Relaxed structures: Fm-3m Ag(110) on I-43d Bi4Si3O12(110)

6 cells of Ag(110) on 1 of Bi4Si3O12(110), with [1-10] along [1-1-1]; the film is strained by +2.4% and +2.4% in the plane and −1.5% along its normal. The learned potential PET-MAD placed the film on the substrate, for up to three pairs of terminations. DFT then relaxed up to 6 Å on each side of the interface, with the rest of the substrate held and the rest of the film rigid, and the same atoms of each slab alone.

The interface (Ag48Bi20O60Si15), relaxed in r2SCAN+rVV10:
143
Lattice="8.8671 0 0 -2.9557 8.3599 0 0 0 43.2" pbc="T T F"
O -1.236 4.658 6.732
Bi 5.412 4.82 7.447
O 4.098 3.221 7.691
O -0.188 2.297 7.875
Si -0.736 3.811 8.007
Bi 0.673 7.048 8.348
O 4.181 0.701 8.6
O 6.651 3.698 8.772
O 4.493 8.1 8.847
Si 3.809 2.229 8.947
O 0.283 4.697 8.954
Bi 0.358 1.004 9.395
O 2.231 2.367 9.384
O 2.39 6.398 9.376
O 4.858 5.55 9.528
Si 3.929 6.907 9.751
O -0.508 7.369 10.066
O 4.603 2.641 10.333
Bi 1.614 4.24 10.634
Bi 6.086 4.132 10.919
O 0.068 2.558 11.133
O 3.819 7.352 11.315
Si -0.735 6.8 11.586
O 0.095 5.418 11.824
O 6.554 6.495 11.791
Bi 4.887 0.674 11.852
O 6.561 2.07 12.123
O 4.516 4.595 12.376
Si -0.73 2.074 12.513
O -0.198 7.901 12.665
O -0.198 0.612 12.93
Bi 4.912 6.947 13.14
O 3.863 2.047 13.21
O 2.121 4.018 13.18
Si 3.695 3.657 13.408
O 2.758 8.207 13.725
O -0.571 3.067 13.798
Bi 1.957 0.736 14.313
Bi 0.479 4.916 14.313
O -2.049 7.246 14.828
O 4.236 4.027 14.902
Si 2.217 7.837 15.218
O 2.385 6.227 15.416
O 0.643 8.198 15.447
Bi 6.39 2.767 15.486
O -1.676 4.792 15.697
O 1.28 3.721 15.961
Si -2.217 6.27 16.123
O 6.037 0.357 16.285
O 5.076 6.287 16.55
O 1.604 1.249 16.8
O 8.032 2.234 16.83
Bi 3.434 4.857 16.76
Si 0.739 2.612 17.028
O 5.34 3.246 17.345
O -1.352 6.754 17.418
Bi 2.997 0 17.933
Bi 7.431 0 17.933
O 3.081 6.754 18.448
O 0.907 3.246 18.521
Si 5.172 2.612 18.838
O 3.599 2.234 19.036
O 6.037 1.249 19.067
Bi -0.999 4.857 19.106
O 0.643 6.287 19.317
O 1.656 0.326 19.627
Si 2.213 6.258 19.726
O 5.719 3.719 19.879
O 2.742 4.795 20.187
Bi 1.958 2.757 20.393
O 5.12 8.229 20.436
O -2.038 6.208 20.49
Si -2.183 7.816 20.692
O -0.093 4.148 20.97
O 2.354 7.277 21.025
Bi 6.446 0.825 21.55
Bi 4.892 4.826 21.613
O 3.744 3.026 22.199
O -1.625 8.199 22.192
Si -0.707 3.758 22.425
O 6.523 3.663 22.47
O -0.258 2.183 22.618
Bi 0.823 6.883 22.7
O 4.425 0.614 23.032
O 4.358 8.047 23.165
Si 3.825 2.07 23.539
O -0.279 4.799 23.579
O 2.456 6.204 23.792
O 5.048 5.624 23.853
Bi 0.499 0.736 23.95
O 2.357 1.833 24.212
Si 3.934 6.797 24.154
O 4.792 2.721 24.668
Bi 6.515 4.156 24.948
O 3.976 7.327 25.669
Ag 2.3 2.039 26.615
Ag 5.218 1.914 26.745
Ag -0.675 2.051 26.679
Ag -0.608 6.227 26.694
Ag 2.192 6.15 26.656
Ag 5.472 6.142 26.831
Ag 0.843 4.095 27.979
Ag 3.779 4.115 28.007
Ag -2.088 8.345 28.022
Ag 0.806 8.269 28.017
Ag 3.794 8.278 28.039
Ag 6.733 4.059 28.098
Ag 2.325 2.025 29.42
Ag 2.297 6.174 29.448
Ag -0.644 2.001 29.476
Ag 5.249 1.981 29.478
Ag -0.655 6.17 29.488
Ag 5.24 6.202 29.538
Ag 0.827 4.082 30.875
Ag 3.771 4.089 30.882
Ag 6.738 4.08 30.905
Ag -2.125 8.29 30.876
Ag 0.809 8.269 30.883
Ag 3.767 8.268 30.882
Ag -0.659 1.999 32.321
Ag 2.296 1.999 32.321
Ag 5.252 1.999 32.321
Ag -0.659 6.179 32.321
Ag 2.296 6.179 32.321
Ag 5.252 6.179 32.321
Ag 0.824 4.09 33.71
Ag 3.78 4.09 33.71
Ag 6.735 4.09 33.71
Ag -2.132 8.27 33.71
Ag 0.824 8.27 33.71
Ag 3.78 8.27 33.71
Ag -0.656 1.999 35.204
Ag 2.299 1.999 35.204
Ag 5.255 1.999 35.204
Ag -0.656 6.179 35.204
Ag 2.299 6.179 35.204
Ag 5.255 6.179 35.204
Ag 0.818 4.089 36.468
Ag 3.774 4.089 36.468
Ag 6.729 4.089 36.468
Ag -2.138 8.269 36.468
Ag 0.818 8.269 36.468
Ag 3.774 8.269 36.468

The strained slab of Fm-3m Ag(110) alone (Ag48), relaxed in r2SCAN+rVV10:
48
Lattice="8.8671 0 0 -2.9557 8.3599 0 0 0 23.04" pbc="T T F"
Ag -0.682 2.001 6.65
Ag 2.272 2 6.65
Ag 5.229 1.998 6.65
Ag -0.685 6.181 6.651
Ag 2.273 6.184 6.651
Ag 5.227 6.183 6.65
Ag 0.796 4.091 7.897
Ag 3.752 4.09 7.895
Ag 6.705 4.09 7.897
Ag -2.16 8.271 7.899
Ag 0.794 8.271 7.9
Ag 3.752 8.271 7.901
Ag -0.683 2.001 9.401
Ag 2.273 2.002 9.401
Ag 5.228 2.001 9.401
Ag -0.68 6.179 9.401
Ag 2.275 6.179 9.402
Ag 5.231 6.179 9.401
Ag 0.795 4.09 10.783
Ag 3.752 4.09 10.782
Ag 6.707 4.09 10.782
Ag -2.16 8.27 10.782
Ag 0.795 8.27 10.783
Ag 3.751 8.27 10.783
Ag -0.682 2 12.236
Ag 2.274 2 12.236
Ag 5.229 2 12.236
Ag -0.682 6.18 12.236
Ag 2.274 6.18 12.236
Ag 5.229 6.18 12.236
Ag 0.801 4.09 13.625
Ag 3.757 4.09 13.625
Ag 6.713 4.09 13.625
Ag -2.154 8.27 13.625
Ag 0.801 8.27 13.625
Ag 3.757 8.27 13.625
Ag -0.679 2 15.119
Ag 2.277 2 15.119
Ag 5.232 2 15.119
Ag -0.679 6.179 15.119
Ag 2.277 6.179 15.119
Ag 5.232 6.179 15.119
Ag 0.795 4.089 16.383
Ag 3.751 4.089 16.383
Ag 6.707 4.089 16.383
Ag -2.16 8.269 16.383
Ag 0.795 8.269 16.383
Ag 3.751 8.269 16.383
